Relaxed structures from a DFT study of Co(CO)3 adsorbed on Si-terminated CoSi2(111)

They can include metastable forms and reference structures, such as a clean host or a free molecule. Learned potentials proposed many of the starting structures, and made any amorphous part.

A slab (C3Co37O3Si72), relaxed in rev-vdW-DF2 with the first 54 atoms held:
115
Lattice="11.3475 0 0 -5.6737 9.8272 0 0 0 27.5" pbc="T T F"
Si 0 2.184 6
Si 3.783 2.184 6
Si 7.565 2.184 6
Si -1.891 5.46 6
Si 1.891 5.46 6
Si 5.674 5.46 6
Si -3.782 8.735 6
Si 0 8.735 6
Si 3.783 8.735 6
Co 1.891 1.092 6.772
Co 5.674 1.092 6.772
Co 9.456 1.092 6.772
Co 0 4.368 6.772
Co 3.783 4.368 6.772
Co 7.565 4.368 6.772
Co -1.891 7.643 6.772
Co 1.891 7.643 6.772
Co 5.674 7.643 6.772
Si 0 0 7.544
Si 3.783 0 7.544
Si 7.565 0 7.544
Si -1.891 3.276 7.544
Si 1.891 3.276 7.544
Si 5.674 3.276 7.544
Si -3.783 6.552 7.544
Si 0 6.552 7.544
Si 3.783 6.552 7.544
Si 1.891 1.092 9.088
Si 5.674 1.092 9.088
Si 9.456 1.092 9.088
Si 0 4.368 9.088
Si 3.783 4.368 9.088
Si 7.565 4.368 9.088
Si -1.891 7.643 9.088
Si 1.891 7.643 9.088
Si 5.674 7.643 9.088
Co 0 0 9.861
Co 3.783 0 9.861
Co 7.565 0 9.861
Co -1.891 3.276 9.861
Co 1.891 3.276 9.861
Co 5.674 3.276 9.861
Co -3.783 6.552 9.861
Co 0 6.552 9.861
Co 3.783 6.552 9.861
Si 0 2.184 10.633
Si 3.783 2.184 10.633
Si 7.565 2.184 10.633
Si -1.891 5.46 10.633
Si 1.891 5.46 10.633
Si 5.674 5.46 10.633
Si -3.782 8.735 10.633
Si 0 8.735 10.633
Si 3.783 8.735 10.633
Si -1.861 3.258 12.199
Si 1.915 3.254 12.187
Si 5.708 3.256 12.187
Si -3.734 6.544 12.193
Si 0.015 6.543 12.192
Si 3.813 6.541 12.187
Si -5.641 9.808 12.197
Si -1.86 9.788 12.193
Si 1.921 9.81 12.199
Co 3.807 2.14 12.915
Co 0.027 2.169 12.95
Co 7.588 2.17 12.947
Co 1.896 5.456 12.917
Co 5.724 5.46 12.915
Co 3.809 8.719 12.949
Co -1.863 5.442 12.951
Co -3.756 8.72 12.953
Co 0.029 8.719 12.951
Si 3.806 4.354 13.595
Si 1.913 1.08 13.725
Si 5.692 1.078 13.721
Si 9.476 1.081 13.721
Si 0.023 4.357 13.724
Si 7.586 4.358 13.722
Si -1.869 7.63 13.729
Si 1.912 7.628 13.724
Si 5.695 7.631 13.725
Si 3.804 2.159 15.233
Si 1.901 5.454 15.233
Si 5.707 5.453 15.233
Si 0.019 2.169 15.273
Si 7.59 2.169 15.272
Si -1.868 5.431 15.274
Si -3.772 8.729 15.277
Si 0.035 8.729 15.274
Si 3.805 8.726 15.273
Co 3.801 4.357 15.806
Co 1.909 1.105 16.037
Co 5.693 1.103 16.032
Co 9.476 1.08 16.024
Co 0.042 4.341 16.035
Co 7.564 4.344 16.033
Co -1.869 7.63 16.03
Co 1.935 7.62 16.036
Co 5.671 7.62 16.037
Si 3.798 0 16.695
Si -1.878 3.283 16.701
Si -3.775 6.538 16.695
Si 0.025 6.537 16.702
Si -5.647 9.812 16.701
Si 1.891 9.811 16.701
Si 2.011 3.328 16.774
Si 5.587 3.325 16.767
Si 3.797 6.421 16.773
Co 3.795 4.359 18.345
C 3.808 2.767 19.143
C 2.41 5.145 19.142
C 5.169 5.163 19.144
O 3.816 1.8 19.769
O 1.571 5.621 19.77
O 6.003 5.651 19.77

A slab (C3Co37O3Si72), relaxed in rev-vdW-DF2 with the first 54 atoms held:
115
Lattice="11.3475 0 0 -5.6737 9.8272 0 0 0 27.5" pbc="T T F"
Si 0 2.184 6
Si 3.783 2.184 6
Si 7.565 2.184 6
Si -1.891 5.46 6
Si 1.891 5.46 6
Si 5.674 5.46 6
Si -3.782 8.735 6
Si 0 8.735 6
Si 3.783 8.735 6
Co 1.891 1.092 6.772
Co 5.674 1.092 6.772
Co 9.456 1.092 6.772
Co 0 4.368 6.772
Co 3.783 4.368 6.772
Co 7.565 4.368 6.772
Co -1.891 7.643 6.772
Co 1.891 7.643 6.772
Co 5.674 7.643 6.772
Si 0 0 7.544
Si 3.783 0 7.544
Si 7.565 0 7.544
Si -1.891 3.276 7.544
Si 1.891 3.276 7.544
Si 5.674 3.276 7.544
Si -3.783 6.552 7.544
Si 0 6.552 7.544
Si 3.783 6.552 7.544
Si 1.891 1.092 9.088
Si 5.674 1.092 9.088
Si 9.456 1.092 9.088
Si 0 4.368 9.088
Si 3.783 4.368 9.088
Si 7.565 4.368 9.088
Si -1.891 7.643 9.088
Si 1.891 7.643 9.088
Si 5.674 7.643 9.088
Co 0 0 9.861
Co 3.783 0 9.861
Co 7.565 0 9.861
Co -1.891 3.276 9.861
Co 1.891 3.276 9.861
Co 5.674 3.276 9.861
Co -3.783 6.552 9.861
Co 0 6.552 9.861
Co 3.783 6.552 9.861
Si 0 2.184 10.633
Si 3.783 2.184 10.633
Si 7.565 2.184 10.633
Si -1.891 5.46 10.633
Si 1.891 5.46 10.633
Si 5.674 5.46 10.633
Si -3.782 8.735 10.633
Si 0 8.735 10.633
Si 3.783 8.735 10.633
Si -1.874 3.257 12.184
Si 1.909 3.266 12.187
Si 5.691 3.285 12.197
Si -3.763 6.54 12.174
Si 0.025 6.546 12.184
Si 3.803 6.537 12.179
Si -5.651 9.816 12.179
Si -1.89 9.807 12.197
Si 1.925 9.808 12.191
Co 0.019 2.167 12.936
Co 3.795 2.177 12.931
Co 7.579 2.169 12.933
Co -1.87 5.447 12.918
Co 1.916 5.452 12.936
Co 0.02 8.73 12.933
Co 5.691 5.478 12.976
Co -3.79 8.711 12.976
Co 3.827 8.71 12.958
Si 1.904 1.083 13.725
Si 5.681 1.088 13.712
Si 9.467 1.087 13.706
Si 0.017 4.358 13.692
Si 3.797 4.361 13.725
Si 7.585 4.356 13.696
Si -1.871 7.632 13.696
Si 1.901 7.637 13.705
Si 5.697 7.63 13.781
Si -0.007 2.192 15.237
Si 3.779 2.186 15.238
Si 7.576 2.171 15.241
Si -1.846 5.434 15.205
Si 1.881 5.462 15.237
Si 0.017 8.732 15.241
Si 3.836 8.704 15.219
Si 5.691 5.472 15.286
Si -3.785 8.714 15.286
Co 9.463 1.035 16.013
Co 1.896 1.092 16.04
Co 5.654 1.103 16.03
Co 0.015 4.359 16.002
Co 3.785 4.364 16.04
Co 7.575 4.361 15.993
Co -1.88 7.639 15.993
Co 1.944 7.667 16.013
Co 5.676 7.642 16.432
Si 0.041 0.089 16.699
Si 7.464 0.058 16.733
Si -1.887 3.274 16.663
Si 1.891 3.276 16.707
Si 5.68 3.275 16.68
Si -3.643 6.471 16.686
Si 0.003 6.548 16.663
Si 3.725 6.471 16.699
Si -1.887 9.822 16.68
Co 3.572 8.857 17.724
C 6.01 7.448 18.149
C 9.777 0.216 18.909
C 2.81 7.803 18.908
O 6.187 7.345 19.295
O 10.023 0.951 19.765
O 2.296 7.222 19.764

A slab (C3Co37O3Si72), relaxed in rev-vdW-DF2 with the first 54 atoms held:
115
Lattice="11.3475 0 0 -5.6737 9.8272 0 0 0 27.5" pbc="T T F"
Si 0 2.184 6
Si 3.783 2.184 6
Si 7.565 2.184 6
Si -1.891 5.46 6
Si 1.891 5.46 6
Si 5.674 5.46 6
Si -3.782 8.735 6
Si 0 8.735 6
Si 3.783 8.735 6
Co 1.891 1.092 6.772
Co 5.674 1.092 6.772
Co 9.456 1.092 6.772
Co 0 4.368 6.772
Co 3.783 4.368 6.772
Co 7.565 4.368 6.772
Co -1.891 7.643 6.772
Co 1.891 7.643 6.772
Co 5.674 7.643 6.772
Si 0 0 7.544
Si 3.783 0 7.544
Si 7.565 0 7.544
Si -1.891 3.276 7.544
Si 1.891 3.276 7.544
Si 5.674 3.276 7.544
Si -3.783 6.552 7.544
Si 0 6.552 7.544
Si 3.783 6.552 7.544
Si 1.891 1.092 9.088
Si 5.674 1.092 9.088
Si 9.456 1.092 9.088
Si 0 4.368 9.088
Si 3.783 4.368 9.088
Si 7.565 4.368 9.088
Si -1.891 7.643 9.088
Si 1.891 7.643 9.088
Si 5.674 7.643 9.088
Co 0 0 9.861
Co 3.783 0 9.861
Co 7.565 0 9.861
Co -1.891 3.276 9.861
Co 1.891 3.276 9.861
Co 5.674 3.276 9.861
Co -3.783 6.552 9.861
Co 0 6.552 9.861
Co 3.783 6.552 9.861
Si 0 2.184 10.633
Si 3.783 2.184 10.633
Si 7.565 2.184 10.633
Si -1.891 5.46 10.633
Si 1.891 5.46 10.633
Si 5.674 5.46 10.633
Si -3.782 8.735 10.633
Si 0 8.735 10.633
Si 3.783 8.735 10.633
Si -1.838 3.266 12.194
Si 1.911 3.265 12.192
Si 5.709 3.263 12.187
Si -3.745 6.53 12.197
Si 0.035 6.511 12.194
Si 3.817 6.532 12.199
Si -5.639 9.808 12.199
Si -1.862 9.803 12.187
Si 1.93 9.805 12.187
Co 3.792 2.178 12.918
Co 7.62 2.181 12.915
Co 5.705 5.441 12.949
Co -3.751 8.718 12.949
Co 0.03 8.689 12.915
Co 3.811 8.719 12.947
Co 0.033 2.164 12.951
Co -1.861 5.442 12.953
Co 1.925 5.442 12.951
Si 5.702 1.076 13.597
Si 1.919 1.079 13.723
Si 9.482 1.08 13.722
Si 0.027 4.352 13.729
Si 3.808 4.35 13.724
Si 7.591 4.352 13.725
Si -1.865 7.629 13.725
Si 1.915 7.628 13.721
Si 5.698 7.629 13.721
Si 3.801 2.173 15.234
Si 7.605 2.173 15.233
Si 0.03 8.706 15.233
Si 0.031 2.151 15.274
Si -1.873 5.449 15.277
Si 1.935 5.449 15.274
Si 5.704 5.446 15.273
Si -3.755 8.716 15.273
Si 3.816 8.716 15.272
Co 5.702 1.076 15.808
Co 1.942 1.06 16.035
Co 9.464 1.064 16.033
Co 0.031 4.35 16.03
Co 3.835 4.339 16.035
Co 7.571 4.34 16.038
Co 5.703 7.627 16.024
Co -1.864 7.652 16.038
Co 1.92 7.651 16.033
Si 0.022 0.003 16.702
Si -1.875 3.258 16.695
Si 1.924 3.257 16.702
Si -3.748 6.532 16.702
Si 0.024 6.547 16.695
Si 3.791 6.531 16.702
Si 3.911 0.047 16.774
Si 7.488 0.045 16.768
Si 5.697 3.142 16.775
Co 5.694 1.08 18.349
C 4.308 1.868 19.141
C 7.071 1.883 19.144
C 0.033 9.312 19.142
O 3.464 2.348 19.76
O 7.911 2.371 19.762
O 0.041 8.34 19.759

A slab (C3Co37O3Si72), relaxed in rev-vdW-DF2 with the first 54 atoms held:
115
Lattice="11.3475 0 0 -5.6737 9.8272 0 0 0 27.5" pbc="T T F"
Si 0 2.184 6
Si 3.783 2.184 6
Si 7.565 2.184 6
Si -1.891 5.46 6
Si 1.891 5.46 6
Si 5.674 5.46 6
Si -3.782 8.735 6
Si 0 8.735 6
Si 3.783 8.735 6
Co 1.891 1.092 6.772
Co 5.674 1.092 6.772
Co 9.456 1.092 6.772
Co 0 4.368 6.772
Co 3.783 4.368 6.772
Co 7.565 4.368 6.772
Co -1.891 7.643 6.772
Co 1.891 7.643 6.772
Co 5.674 7.643 6.772
Si 0 0 7.544
Si 3.783 0 7.544
Si 7.565 0 7.544
Si -1.891 3.276 7.544
Si 1.891 3.276 7.544
Si 5.674 3.276 7.544
Si -3.783 6.552 7.544
Si 0 6.552 7.544
Si 3.783 6.552 7.544
Si 1.891 1.092 9.088
Si 5.674 1.092 9.088
Si 9.456 1.092 9.088
Si 0 4.368 9.088
Si 3.783 4.368 9.088
Si 7.565 4.368 9.088
Si -1.891 7.643 9.088
Si 1.891 7.643 9.088
Si 5.674 7.643 9.088
Co 0 0 9.861
Co 3.783 0 9.861
Co 7.565 0 9.861
Co -1.891 3.276 9.861
Co 1.891 3.276 9.861
Co 5.674 3.276 9.861
Co -3.783 6.552 9.861
Co 0 6.552 9.861
Co 3.783 6.552 9.861
Si 0 2.184 10.633
Si 3.783 2.184 10.633
Si 7.565 2.184 10.633
Si -1.891 5.46 10.633
Si 1.891 5.46 10.633
Si 5.674 5.46 10.633
Si -3.782 8.735 10.633
Si 0 8.735 10.633
Si 3.783 8.735 10.633
Si -1.858 3.257 12.191
Si 1.913 3.265 12.179
Si 5.674 3.257 12.197
Si 0.016 6.533 12.184
Si 3.799 6.542 12.187
Si -3.766 6.561 12.197
Si -5.654 9.813 12.179
Si -1.872 9.816 12.174
Si 1.915 9.823 12.184
Co 7.585 2.18 12.933
Co -1.878 5.445 12.933
Co 1.91 5.443 12.936
Co 5.686 5.453 12.931
Co 0.021 8.723 12.918
Co 3.806 8.728 12.936
Co 0.043 2.159 12.958
Co 3.774 2.16 12.976
Co -3.766 8.755 12.976
Si 5.693 1.082 13.696
Si 9.465 1.086 13.705
Si 0.01 4.363 13.705
Si 3.795 4.359 13.725
Si 7.571 4.364 13.712
Si -1.873 7.632 13.696
Si 1.907 7.635 13.692
Si 5.687 7.637 13.725
Si 1.914 1.079 13.781
Si 0.052 2.154 15.219
Si 7.58 2.182 15.241
Si -1.882 5.448 15.241
Si 1.883 5.469 15.237
Si 5.668 5.463 15.238
Si 0.044 8.71 15.205
Si 3.77 8.738 15.237
Si 3.779 2.164 15.286
Si -3.767 8.749 15.286
Co 5.683 1.088 15.993
Co 9.507 1.116 16.013
Co 0.005 4.312 16.012
Co 3.786 4.369 16.04
Co 7.543 4.38 16.03
Co -1.883 7.638 15.993
Co 1.905 7.636 16.002
Co 5.675 7.641 16.04
Co 1.892 1.092 16.432
Si 5.676 3.272 16.681
Si 9.354 3.335 16.732
Si 1.93 3.366 16.699
Si -3.778 6.552 16.681
Si 0.003 6.551 16.663
Si 3.781 6.553 16.707
Si -1.754 9.748 16.687
Si 5.615 9.749 16.699
Si 1.893 9.825 16.663
Co -0.214 2.309 17.726
C 2.225 0.896 18.149
C 10.367 1.259 18.911
C 0.312 3.5 18.908
O 2.402 0.791 19.294
O 9.849 0.683 19.767
O 0.551 4.24 19.763
